Relaxed structures: amorphous Ge33Sb25Te27S15

A learned potential made each cell by melting and quenching, and DFT then relaxed it at 0 K.

A cell of the glass, with its volume free (Ge32S15Sb24Te26), relaxed in r2SCAN+rVV10:
97
Lattice="14.161 0 0 0 14.161 0 0 0 14.161" pbc="T T T"
Ge 11.099 11.968 0.071
Ge 12.49 2.185 0.315
Sb 6.745 4.859 0.584
Te 5.021 10.88 0.57
Te 9.325 8.094 0.923
Te 8.552 12.251 1.068
Ge 1.573 13.603 1.234
Ge 11.271 9.83 1.64
Sb 9.396 1.455 1.731
Sb 13.884 8.884 1.743
Ge 13.677 0.647 1.822
Sb 10.901 4.001 1.816
Te 3.064 6.788 1.82
Sb 5.533 13.512 1.813
Ge 4.837 4.87 2.494
Te 13.065 6.287 2.485
S 3.625 3.001 2.644
Sb 1.428 4.315 2.566
Sb 8.825 5.941 2.835
Te 6.917 2.123 2.88
Te 12.296 13.037 3.121
Te 3.064 13.29 3.42
S 0.079 2.048 3.549
Ge 10.682 0.765 4.029
S 0.018 10.011 3.959
Sb 3.047 10.356 3.973
Te 10.234 10.008 4.095
Ge 12.128 2.908 4.158
Ge 6.634 12.538 4.162
Te 6.096 9.927 4.271
Te 5.679 5.844 4.773
Ge 12.391 6.681 4.996
Sb 9.806 7.431 5.17
Ge 7.496 1.732 5.419
Sb 1.729 4.579 5.431
Sb 8.839 13.495 5.5
Te 2.364 7.337 5.614
Ge 14.102 8.397 5.582
S 5.285 13.021 5.947
Te 9.166 3.694 6.049
S 5.453 2.072 6.335
Sb 13.097 4.439 6.262
Te 2.436 11.069 6.568
Te 12.343 11.799 6.776
Ge 5.751 4.211 6.924
Ge 5.506 10.85 6.866
Te 0.684 0.924 7.09
Te 6.819 7.525 7.637
Te 8.266 11.259 7.634
S 10.968 0.728 7.713
Sb 13.941 9.683 7.918
Ge 7.842 4.809 8.185
S 4.037 4.714 8.311
Sb 11.072 9.062 8.316
Ge 12.841 13.822 8.296
Ge 7.359 13.842 8.465
Ge 10.787 2.913 8.626
Ge 2.752 0.131 8.738
Ge 0.688 3.199 8.771
Te 0.85 6.628 8.839
Sb 10.788 6.305 9.125
Sb 3.336 8.586 9.337
Ge 5.055 6.446 9.425
Ge 7.829 9.256 9.467
S 6.948 2.326 9.61
S 1.627 12.573 9.94
S 12.864 2.648 10.119
S 5.665 13.161 10.084
S 2.348 2.07 10.244
S 9.047 13.73 10.271
Ge 9.048 1.958 10.406
Ge 13.076 6.489 10.51
Ge 8.956 7.378 10.784
Te 5.6 9.705 10.837
Sb 12.046 10.37 10.77
Sb 13.59 13.21 10.888
Ge 5.386 1.313 11.073
Sb 6.947 5.593 11.271
Ge 12.785 4.351 11.658
Ge 7.359 12.92 11.68
Te 2.053 8.948 11.842
Ge 1.084 1.149 11.914
S 10.167 10.924 12.252
Sb 12.942 8.236 12.509
Sb 3.206 11.585 12.521
Te 11.231 0.58 12.798
Ge 10.423 7.315 12.774
S 6.84 0.649 12.909
Ge 8.861 2.154 12.908
Sb 10.399 4.637 12.854
Te 4.693 3.686 13.092
Sb 3.357 6.209 13.126
Ge 7.487 10.744 13.223
Te 0.534 3.412 13.314
Sb 6.032 7.396 13.33
Te 3.101 0.58 13.633
Te 0.719 11.551 13.997

A cell of the glass, with its volume free (Ge34S15Sb26Te28), relaxed in r2SCAN+rVV10:
103
Lattice="14.582 0 0 0 14.582 0 0 0 14.582" pbc="T T T"
S 5.489 2.82 0.43
Te 9.441 4.057 0.604
Sb 0.798 9.345 0.84
Ge 11.001 9.783 0.758
Te 1.309 5.324 0.971
Ge 4.627 0.893 1.185
Sb 8.946 8.11 1.231
Te 10.207 12.233 1.394
Te 13.452 2.905 1.574
Te 5.762 6.598 1.568
Sb 6.494 11.897 1.83
Ge 12.058 0.712 1.979
Te 2.218 1.27 2.093
Ge 5.034 4.183 2.191
Sb 12.993 6.25 2.171
Sb 12.986 9.139 2.452
Sb 1.865 11.539 2.53
Ge 2.612 3.83 2.699
Ge 10.936 4.265 2.934
Sb 4.464 10.355 3.13
Te 6.144 0.086 3.206
Te 9.826 1.351 3.26
Te 13.689 13.782 3.392
Ge 11.737 11.846 3.615
Te 2.397 7.743 3.854
Sb 8.461 10.889 3.874
Sb 6.609 3.436 4.231
S 10.63 7.491 4.398
Ge 10.443 13.739 4.651
Sb 0.874 9.968 4.788
Ge 9.706 5.451 4.867
Ge 1.889 3.795 5.096
Sb 7.137 6.181 5.082
Ge 0.781 1.488 5.154
Te 13.233 3.199 5.199
S 8.369 12.961 5.245
Sb 4.155 0.308 5.451
Te 4.756 11.752 5.59
Ge 1.587 6.227 5.802
Te 4.413 3.264 6.027
Te 13.774 7.209 6.257
Te 7.623 9.435 6.272
Sb 10.424 8.972 6.425
S 8.006 1.535 6.68
Sb 13.263 12.226 6.687
Te 11.714 14.564 6.877
Sb 2.546 10.722 7.076
Ge 10.319 4.552 7.161
Ge 6.104 0.535 7.415
Te 1.775 0.745 7.637
Ge 12.674 3.876 7.635
Te 6.776 5.26 7.849
Te 3.077 7.15 7.765
Ge 1.013 12.843 7.851
Ge 9.274 13.458 8.038
Ge 10.383 6.89 8.13
Ge 8.559 3.109 8.445
Ge 13.756 5.884 8.469
S 6.643 13.173 8.587
S 2.208 3.766 8.977
Ge 12.576 11.381 9.107
S 13.027 2.321 9.178
Te 10.032 10.834 9.222
S 5.576 1.645 9.341
Ge 1.482 5.823 9.316
Ge 8.272 6.928 9.358
S 13.966 9.651 9.655
Ge 0.646 2.392 10.026
Te 6.831 9.03 10.015
S 3.686 12.695 9.982
Te 9.532 0.59 10.201
Sb 12.04 6.897 10.248
Ge 6.969 0.131 10.262
Ge 1.471 12.7 10.323
Sb 5.233 5.043 10.722
S 12.704 12.968 10.717
S 10.901 4.712 10.772
Te 2.903 9.054 11.119
Ge 0.757 10.558 11.284
Ge 4.685 11.186 11.428
Ge 8.971 5.684 11.522
Sb 1.155 6.299 11.936
Sb 10.616 12.28 11.889
Sb 0.713 0.107 11.963
Te 7.363 3.651 11.956
S 0.044 4.057 12.008
Sb 6.439 7.302 12.194
S 3.012 1.003 12.42
S 12.05 1.901 12.727
Te 6.768 14.021 12.732
Sb 11.849 9.804 12.864
Te 3.516 5.155 13.045
Ge 14.224 10.82 13.497
Ge 4.304 14.202 13.628
Te 3.412 11.801 13.795
Sb 12.511 6.347 13.896
Ge 9.805 6.412 13.881
Sb 4.27 7.889 13.984
Sb 11.801 14.311 14.039
Ge 0.961 3.006 14.05
Ge 11.919 3.659 14.102
Te 7.148 9.768 14.368
Sb 14.566 13.302 14.404

A cell of the glass, with its volume free (Ge32S15Sb24Te26), relaxed in r2SCAN+rVV10:
97
Lattice="14.1317 0 0 0 14.1317 0 0 0 14.1317" pbc="T T T"
Ge 6.767 0.771 0.139
Ge 11.935 8.643 0.063
Sb 9.405 11.974 0.076
Ge 3.833 6.93 0.322
Te 3.152 0.082 0.517
S 8.962 1.237 0.512
Sb 7.684 7.939 0.709
Ge 0.275 8.307 0.858
Te 12.34 11.163 1.037
Te 1.863 10.546 1.059
Te 12.538 0.765 1.153
S 5.347 3.675 1.395
S 1.724 3.489 1.688
Ge 3.422 4.988 1.886
Sb 6.304 10.242 1.93
Sb 12.179 3.455 2.215
S 6.281 0.481 2.327
Sb 3.587 8.712 2.328
Sb 4.137 1.675 2.566
Te 10.992 8.028 2.55
Sb 9.03 10.714 2.716
Te 1.171 7.137 3.187
Ge 12.622 6.14 3.287
Te 9.541 3.286 3.382
S 6.268 6.687 3.445
Ge 0.593 10.804 3.534
Sb 8.975 13.449 3.556
Te 0.65 13.513 3.704
S 11.358 13.387 3.941
Ge 4.538 5.236 4.266
Sb 8.768 6.22 4.43
Ge 6.143 8.888 4.353
Te 4.808 12.211 4.405
S 13.092 2.721 4.509
Sb 1.071 4.098 5.018
Ge 2.642 10.758 5.112
Te 6.04 3.239 5.176
S 11.666 5.944 5.449
S 11.996 10.204 5.488
Sb 3.225 0.378 5.724
Ge 11.162 3.59 5.697
Te 8.393 8.948 5.763
Ge 4.147 8.935 5.913
Ge 11.492 12.431 6.046
Ge 13.946 13.105 6.196
Sb 3.436 6.419 6.42
Sb 8.517 12.352 6.396
Ge 7.305 5.225 6.465
Ge 14.128 6.264 6.521
Te 8.649 1.061 6.695
S 1.692 2.414 6.775
Ge 5.8 12.286 6.919
Ge 13.899 1.219 7.262
Sb 2.145 12.292 7.307
Ge 12.635 9.779 7.56
Sb 5.32 0.698 7.794
Ge 5.638 6.27 8.045
Te 0.893 8.901 8.008
Sb 4.769 10.138 8.214
Te 9.07 4.712 8.349
S 14.106 5.191 8.56
Te 10.986 8.024 8.588
Sb 12.169 2.737 8.665
S 12.37 11.657 8.756
Sb 7.251 8.8 8.871
Sb 10.208 0.556 9.022
S 5.303 4.151 9.007
Te 8.422 11.595 9.307
Ge 2.776 2.458 9.812
Te 0.167 1.013 9.896
Ge 7.267 3.891 10.092
Sb 13.155 6.96 10.055
S 3.773 7.565 10.193
Ge 0.852 10.739 10.23
Te 4.077 0.141 10.278
Ge 10.894 10.625 10.321
Sb 8.041 1.4 10.792
Sb 11.241 4.929 11.147
Ge 5.669 8.476 11.176
Ge 2.491 9.079 11.34
S 13.312 9.841 11.71
Te 11.086 13.114 11.683
Te 3.26 3.566 12.337
Te 1.322 12.91 12.259
Ge 7.018 4.813 12.398
Te 4.411 10.441 12.441
Sb 12.315 1.779 12.684
Ge 9.634 2.362 12.776
Te 9.057 9.427 12.819
Ge 13.157 11.864 12.755
Te 1.623 7.06 13.007
Te 6.864 12.659 12.99
Ge 5.914 6.93 13.08
Te 13.108 4.523 13.215
Ge 5.639 2.929 13.346
Sb 9.449 4.993 13.472
Ge 1.466 2.038 13.868

A cell of the glass, with its volume free (Ge34S15Sb26Te28), relaxed in r2SCAN+rVV10:
103
Lattice="14.4153 0 0 0 14.4153 0 0 0 14.4153" pbc="T T T"
Sb 3.164 11.781 0.218
Ge 5.711 8.121 0.331
Sb 10.126 9.116 0.394
Sb 1.519 0.226 0.461
Ge 14.384 9.605 0.536
Ge 1.767 7.69 0.619
Ge 12.037 1.527 1.513
Sb 0.272 4.223 1.623
Te 4.263 6.073 1.564
Te 8.824 6.886 1.66
Te 12.285 12.069 1.668
Sb 11.731 4.191 1.849
Ge 8.546 13.093 1.792
Ge 1.539 10.787 2.099
Ge 6.865 0.532 2.249
Sb 4.583 2.396 2.196
Sb 6.562 4.534 2.583
S 7.989 11.073 2.632
Ge 10.681 14.102 2.635
Sb 0.16 1.511 2.712
Te 4.514 12.904 2.703
Ge 11.079 9.998 2.947
Te 8.888 2.221 3.024
Sb 2.68 8.692 3.52
S 5.175 9.272 3.604
Sb 0.385 12.692 3.596
S 13.201 8.995 3.685
Ge 6.28 11.46 4.241
Sb 2.656 2.034 4.326
Sb 8.723 7.974 4.254
Ge 2.753 13.585 4.708
Te 12.321 2.786 4.858
Te 0.776 5.997 4.998
Ge 12.552 7.075 5.116
Ge 14.21 10.616 5.122
Ge 10.56 13.618 5.094
Ge 10.447 11.135 5.164
Te 5.173 5.52 5.289
Ge 6.147 8.013 5.306
Te 9.575 5.538 5.436
S 5.534 1.53 5.49
Ge 7.86 1.859 5.498
S 8.296 13.948 5.507
Ge 1.813 9.447 5.945
Ge 14.171 3.99 6.333
Ge 12.035 0.71 6.491
Ge 12.272 10.405 6.584
Te 3.548 11.304 6.566
Ge 7.366 5.355 6.844
Te 8.396 10.501 6.763
Te 14.28 13.875 6.844
S 12.364 8.257 7.172
Ge 6.966 12.796 7.211
Sb 1.499 2.164 7.318
Ge 5.134 2.302 7.605
Ge 10.828 3.847 7.778
Ge 5.937 8.755 7.789
S 12.864 5.005 7.868
Ge 1.001 7.938 7.861
Sb 3.453 4.398 8.037
Te 7.784 3.014 8.201
S 11.337 1.593 8.413
S 7.281 6.929 8.419
Te 12.003 11.922 8.636
Te 3.582 7.481 8.75
Sb 2.173 12.227 8.939
Te 4.28 0.167 8.952
S 0.876 9.934 9.273
Te 8.32 13.529 9.455
Sb 0.057 2.378 9.822
Sb 9.561 10.916 9.797
Ge 10.494 4.868 10.107
Sb 10.471 7.678 10.29
S 3.82 3.89 10.421
Sb 14.256 6.051 10.609
Te 14.12 14.064 10.616
Te 4.226 11.346 10.744
Ge 13.527 10.46 10.773
Sb 2.653 1.78 10.946
Te 8.123 4.065 10.886
Ge 7.356 9.193 11.216
Ge 6.076 13.336 11.269
Sb 3.155 8.613 11.469
Ge 12.808 8.098 11.569
Sb 12.506 3.946 11.701
Te 5.604 7.242 12.071
S 9.037 7.929 12.298
Te 10.915 11.772 12.308
Te 1.801 6.182 12.694
S 8.613 0.313 12.875
Te 0.85 10.968 12.859
Te 4.778 0.812 13.115
Te 6.728 11.172 13.131
Sb 13.588 13.623 13.446
S 12.144 1.276 13.728
Sb 1.159 2.805 13.65
Te 10.741 4.888 13.722
Ge 8.881 12.656 13.756
Sb 3.989 3.67 14.042
Te 7.198 3.875 14.193
Ge 7.077 1.24 14.274
Sb 12.567 7.663 14.272
S 3.56 9.157 14.282

A cell of the glass, with its volume free (Ge32S15Sb24Te26), relaxed in r2SCAN+rVV10:
97
Lattice="14.2393 0 0 0 14.2393 0 0 0 14.2393" pbc="T T T"
Te 7.28 1.49 0.307
Sb 11.171 4.244 0.371
Ge 10.859 14.212 0.434
Ge 6.027 9.703 0.577
Te 0.524 6.02 0.651
Te 6.577 6.04 0.713
S 5.655 11.96 0.684
Te 9.46 12.01 0.734
S 3.839 8.922 0.987
S 0.541 9.943 1.043
Te 11.391 8.022 1.358
Sb 13.292 13.785 1.495
Sb 9.702 2.058 1.646
Ge 4.132 5.182 1.579
Ge 2.695 10.915 1.598
Ge 7.148 12.962 2.216
S 1.822 2.173 2.542
Sb 7.428 8.929 2.811
Sb 2.202 13.997 2.79
Ge 10.152 9.84 2.892
Sb 2.94 7.167 3.032
S 4.963 3.777 3.153
Ge 13.895 4.588 3.158
Te 12.794 11.246 3.414
S 4.646 13.846 3.514
Te 9.855 5.328 3.556
S 6.99 11.093 3.99
Ge 4.641 10.603 4.068
Ge 3.097 3.071 4.179
Sb 12.312 6.638 4.229
Te 12.241 2.27 4.337
Te 7.766 2.045 4.499
Te 5.256 7.908 4.624
Sb 0.584 9.71 4.824
Te 1.655 5.199 4.945
S 9.918 13.21 4.873
Ge 1.307 14.102 5.315
Te 9.987 8.763 5.456
Ge 11.95 12.544 5.515
Sb 9.972 3.583 5.79
Ge 4.863 13.946 5.77
Ge 1.57 11.826 6.231
Sb 13.193 0.561 6.378
Ge 7.163 0.466 6.458
Sb 3.051 1.533 6.478
Te 4.204 11.487 6.702
Sb 5.892 4.186 6.755
S 7.922 5.568 6.759
Ge 11.442 10.479 6.787
Te 12.371 5.531 6.896
Ge 9.169 13.323 7.034
Sb 13.785 9.439 7.572
Ge 7.188 10.921 7.663
Ge 9.593 11.133 8.236
S 0.465 11.677 8.2
Te 10.348 0.948 8.509
Te 6.649 2.049 8.468
Sb 11.106 7.514 8.506
Te 4.136 7.798 8.745
S 2.763 4.431 8.857
Ge 4.811 5.3 8.954
Sb 6.741 8.711 9.078
Sb 8.469 6.345 9.153
Ge 3.505 1.671 9.442
S 6.908 12.48 9.465
S 3.287 13.535 9.61
S 0.05 5.728 9.704
Te 10.318 3.985 9.895
Te 0.748 1.782 10.021
Sb 11.975 13.626 10.281
Sb 10.435 11.244 10.725
Ge 1.511 4.384 10.911
Ge 6.133 4.692 10.998
Sb 12.277 6.28 10.997
Ge 5.018 13.116 10.986
Te 4.055 10.529 11.423
Ge 8.405 3.816 11.673
Te 13.398 8.903 11.741
Sb 7.945 12.111 11.771
Sb 8.17 1.097 11.889
Te 4.637 2.747 11.927
Te 0.479 12.206 12.013
Te 9.423 7.704 12.059
Sb 6.68 9.195 12.064
Sb 12.198 2.995 12.215
Ge 1.215 0.529 12.327
Ge 10.824 0.719 12.307
S 3.379 6.323 12.546
Ge 5.617 6.607 12.515
Ge 2.824 11.776 13.423
Ge 8.979 5.461 13.499
Sb 1.453 8.33 13.464
Ge 11.325 9.783 13.465
Te 3.53 0.063 13.552
Ge 2.707 4.403 13.783
Te 14.097 1.876 14.161
Ge 13.316 11.49 14.207

A cell of the glass, with its volume free (Ge34S15Sb26Te28), relaxed in r2SCAN+rVV10:
103
Lattice="14.4657 0 0 0 14.4657 0 0 0 14.4657" pbc="T T T"
Te 0.715 3.726 0.149
Te 11.022 11.47 0.449
Te 13.211 7.199 0.546
Te 14.051 13.63 0.715
Sb 10.095 14.076 0.651
S 8.863 8.253 0.879
Ge 6.691 8.935 1.02
S 3.587 13.696 1.029
Te 6.808 5.284 1.426
Ge 1.953 12.105 1.448
Te 3.036 6.874 1.715
Sb 7.655 13.045 1.801
Sb 6.751 1.261 2.339
Ge 13.134 9.55 2.275
Ge 2.529 0.703 2.54
Ge 9.84 2.797 2.575
Sb 4.283 4.43 2.556
Te 12.627 2.841 2.65
S 0.8 9.183 3.185
Ge 13.962 13.516 3.238
Te 9.931 5.381 3.321
Ge 6.757 9.551 3.367
Te 4.339 10.621 3.572
S 11.584 8.359 3.664
S 1.669 13.194 3.742
Ge 4.687 0.599 3.948
Sb 8.822 11.26 3.953
Ge 12.801 0.901 4.338
S 13.037 11.655 4.258
Te 1.757 3.708 4.421
Te 10.475 14.183 4.579
Ge 12.075 4.695 4.822
Ge 0.46 6.116 4.904
Ge 4.968 12.784 4.94
Ge 0.586 10.528 4.963
Sb 5.288 5.481 5.099
Sb 7.35 7.654 5.14
Sb 7.342 3.338 5.23
Ge 11.786 8.84 5.788
Te 2.802 7.399 5.886
Ge 7.082 11.925 5.895
S 10.906 3.146 6.244
Sb 5.291 1.708 6.33
Ge 12.044 12.782 6.344
Te 14.308 1.14 6.428
Ge 3.457 3.8 6.426
S 13.948 8.963 6.439
S 3.524 12.942 6.659
Te 10.327 10.714 6.824
Ge 2.574 10.838 6.756
Te 6.23 9.513 7.04
Ge 8.786 0.561 7.074
Te 10.724 6.784 7.06
Te 14.257 5.358 7.458
S 7.916 12.912 7.707
Sb 8.28 4.232 7.853
Sb 12.509 2.622 8.016
Te 0.507 12.156 8.093
Sb 2.501 5.788 8.157
Ge 13.415 9.996 8.683
Te 11.015 0.097 8.761
Te 5.903 5.577 8.795
Sb 3.005 2.222 8.952
Ge 7.762 7.935 9.025
Te 7.516 1.914 9.339
Ge 11.412 7.292 9.561
S 3.717 10.423 9.613
S 0.702 8.839 9.737
S 10.064 9.079 10.075
Ge 2.097 11.968 10.183
Sb 5.972 11.452 10.386
Sb 3.561 14.214 10.397
Te 0.922 3.473 10.504
Ge 5.135 3.48 10.483
Te 10.38 5.119 10.663
Sb 13.96 0.465 10.799
Sb 13.802 7.158 10.852
Ge 3.652 8.228 10.858
Sb 9.98 1.704 11.049
Te 6.452 8.775 11.305
Te 12.838 12.295 11.322
S 9.033 12.275 11.467
Sb 6.282 0.283 12.337
Ge 10.212 8.824 12.339
Te 3.955 5.264 12.358
S 12.509 1.563 12.541
Ge 13.297 3.797 12.534
Sb 0.819 11.633 12.538
Sb 1.725 0.04 12.634
Ge 8.913 14.225 12.63
Ge 2.477 2.935 12.708
Sb 12.878 9.044 12.871
Sb 4.984 12.237 12.972
Sb 8.85 6.793 13.316
Te 3.082 9.227 13.328
Ge 9.102 10.843 13.254
Sb 6.698 3.975 13.4
Ge 11.051 5.117 13.449
Ge 1.359 6.39 13.951
Te 9.471 2.955 14.181
Ge 4.967 7.411 14.294
Ge 6.939 11.158 14.427
Sb 5.119 1.791 14.452
